Relaxed structures from a DFT study of the aqueous equilibrium [Ru(H2O)6]³⁺ + C2H3N ⇌ [Ru(C2H3N)(H2O)5]³⁺ + H2O; ligand, in any protonation state: acetonitrile

They can include metastable forms and fragments. Learned potentials proposed many of the starting structures.

A dissolved species (2 C, 13 H, 1 N, 5 O and 1 Ru atoms, charge +3, doublet), relaxed in B3LYP-D4 in a continuum of water:
22
pbc="F F F"
Ru 0.496 -0.586 -0.015
C -2.469 2.909 0.267
C -1.534 1.809 0.188
N -0.787 0.931 0.123
H -2.269 3.493 1.178
H -3.495 2.512 0.299
H -2.348 3.552 -0.619
O 1.732 0.521 -1.176
O 1.839 -2.196 -0.107
O -0.701 -1.742 1.14
O 1.504 0.063 1.617
O -0.469 -1.289 -1.651
H 1.046 0.606 2.283
H 2.347 0.04 -1.761
H 1.528 -2.954 -0.633
H -1.321 -1.319 1.762
H 0.027 -1.883 -2.245
H -0.29 -2.501 1.594
H 2.723 -1.977 -0.454
H 2.056 -0.59 2.086
H -0.989 -0.677 -2.204
H 1.373 1.278 -1.675

A dissolved species (2 C, 13 H, 1 N, 5 O and 1 Ru atoms, charge +3, doublet), relaxed in B3LYP-D4 in a continuum of water:
22
pbc="F F F"
Ru 0.398 -0.658 -0.036
C -2.464 2.921 0.246
C -1.569 1.788 0.166
N -0.854 0.885 0.101
H -3.473 2.57 0.507
H -2.49 3.432 -0.729
H -2.101 3.616 1.018
O 1.6 0.401 -1.271
O 1.698 -2.304 -0.137
O -0.788 -1.785 1.158
O 1.407 0.002 1.59
O -0.622 -1.374 -1.639
H 2.312 -0.333 1.733
H 1.644 1.371 -1.187
H 1.759 -2.729 -1.012
H -1.309 -1.353 1.86
H -0.174 -2.018 -2.219
H -0.392 -2.594 1.532
H 2.616 -2.113 0.128
H 1.404 0.955 1.798
H -1.11 -0.75 -2.207
H 2.508 0.068 -1.4

A dissolved species (2 C, 13 H, 1 N, 5 O and 1 Ru atoms, charge +3, doublet), relaxed in B3LYP-D4 in a continuum of water:
22
pbc="F F F"
Ru 0.321 -0.567 -0.409
C -1.198 3.042 1.991
C -0.724 1.907 1.231
N -0.344 1.001 0.625
H -1.768 3.711 1.329
H -0.336 3.582 2.411
H -1.846 2.687 2.807
O 1.958 0.478 -0.993
O 1.366 -1.222 1.197
O -0.667 0.069 -2.059
O 1.085 -2.206 -1.477
O -1.291 -1.659 0.142
H 1.917 1.451 -1.038
H 2.436 0.16 -1.781
H 1.071 -0.979 2.094
H 1.625 -2.163 1.211
H -1.464 0.621 -1.951
H -0.854 -0.592 -2.752
H 0.754 -3.075 -1.188
H 0.94 -2.176 -2.44
H -1.221 -2.63 0.083
H -1.762 -1.442 0.968

A dissolved species (2 C, 13 H, 1 N, 5 O and 1 Ru atoms, charge +3, doublet), relaxed in B3LYP-D4 in a continuum of water:
22
pbc="F F F"
Ru -0.569 0.019 -0.515
C 2.724 -0.03 2.685
C 1.687 -0.012 1.678
N 0.859 0.002 0.874
H 2.5 -0.817 3.422
H 3.693 -0.238 2.205
H 2.761 0.948 3.187
O -0.065 -1.851 -1.108
O -1.891 -0.782 0.793
O -1.118 1.89 0.026
O 0.705 0.82 -1.87
O -2.115 0.061 -1.933
H -2.019 2.179 -0.209
H -0.307 -2.108 -2.017
H -1.754 -0.655 1.75
H 0.492 0.691 -2.812
H -2.365 -0.81 -2.292
H -1.951 0.631 -2.706
H -0.928 2.204 0.93
H 0.834 -2.182 -0.931
H -2.838 -0.651 0.604
H 1.665 0.689 -1.759

A dissolved species (2 C, 13 H, 1 N, 5 O and 1 Ru atoms, charge +3, doublet), relaxed in B3LYP-D4 in a continuum of water:
22
pbc="F F F"
Ru -0.641 0.289 0.296
C 3.466 -0.886 -1.391
C 2.174 -0.52 -0.854
N 1.143 -0.228 -0.427
H 3.47 -0.712 -2.477
H 3.656 -1.951 -1.185
H 4.245 -0.272 -0.914
O -0.742 -1.424 1.369
O 0.229 1.226 1.87
O -0.583 2.041 -0.72
O -1.55 -0.598 -1.283
O -2.502 0.899 1.054
H -1.619 -1.679 1.713
H -0.307 -2.229 1.031
H -0.335 1.442 2.636
H 1.079 0.89 2.211
H -1.415 2.545 -0.794
H -0.13 2.077 -1.583
H -2.503 -0.788 -1.206
H -1.125 -1.368 -1.704
H -3.257 0.755 0.456
H -2.753 0.491 1.902

A dissolved species (2 C, 13 H, 1 N, 5 O and 1 Ru atoms, charge +3, doublet), relaxed in B3LYP-D4 in a continuum of water:
22
pbc="F F F"
Ru -0.613 0.136 -0.436
C 2.77 -0.831 2.516
C 1.704 -0.528 1.587
N 0.854 -0.286 0.845
H 2.335 -1.135 3.48
H 3.383 -1.65 2.111
H 3.394 0.065 2.656
O -1.958 -0.849 0.716
O 0.678 1.137 -1.632
O -0.274 -1.589 -1.443
O -1.026 1.854 0.555
O -2.197 0.597 -1.734
H -2.897 -0.611 0.602
H -1.787 -0.948 1.671
H 1.625 0.906 -1.619
H 0.413 1.268 -2.562
H 0.62 -1.979 -1.439
H -0.626 -1.654 -2.35
H -0.307 2.326 1.014
H -1.576 2.516 0.095
H -2.044 1.375 -2.301
H -2.471 -0.12 -2.334

A dissolved species with 12 outer waters (2 C, 37 H, 1 N, 17 O and 1 Ru atoms, charge +3, doublet), relaxed in B3LYP-D4 in a continuum of water:
58
pbc="F F F"
Ru -0.422 -0.607 0.365
C -3.97 2.238 -0.261
C -2.843 1.353 -0.055
N -1.945 0.646 0.104
H -4.203 2.759 0.679
H -4.842 1.649 -0.582
H -3.717 2.975 -1.037
O 0.951 0.78 -0.247
O 1.257 -1.837 0.635
O -1.726 -2.031 0.931
O -0.283 0.001 2.311
O -0.618 -1.232 -1.551
H -0.319 0.991 2.468
H 1.624 0.391 -0.889
H 1.225 -2.803 0.416
H -2.488 -1.756 1.524
H 0.105 -1.822 -1.906
H -1.388 -2.95 1.181
H 1.706 -1.715 1.502
H 0.551 -0.318 2.751
H -0.746 -0.466 -2.212
H 0.567 1.607 -0.686
O -0.128 2.852 -1.401
H 0.51 3.449 -1.821
H -0.561 3.378 -0.672
O -1.236 4.096 0.697
H -0.804 3.627 1.45
H -0.983 5.026 0.798
O 2.477 1.755 1.923
H 3.256 2.274 1.669
H 2.068 1.452 1.083
O -0.024 2.602 2.673
H 0.949 2.525 2.521
H -0.129 2.912 3.586
O 1.427 -2.668 -2.473
H 1.424 -2.878 -3.42
H 2.042 -1.903 -2.36
O 1.234 -4.348 -0.34
H 1.349 -3.915 -1.22
H 2.04 -4.863 -0.183
O -3.709 -1.177 2.433
H -3.355 -0.669 3.181
H -4.253 -1.87 2.84
O -0.873 0.786 -3.157
H -0.041 0.786 -3.682
H -0.773 1.56 -2.562
O 2.612 -0.235 -2.038
H 3.56 -0.078 -1.905
H 2.378 0.197 -2.897
O -0.914 -4.462 1.403
H -0.159 -4.55 0.778
H -0.532 -4.598 2.284
O 2.174 -0.773 2.973
H 2.553 -1.031 3.826
H 2.549 0.109 2.74
O 1.653 0.815 -4.373
H 1.937 1.704 -4.64
H 1.805 0.258 -5.154
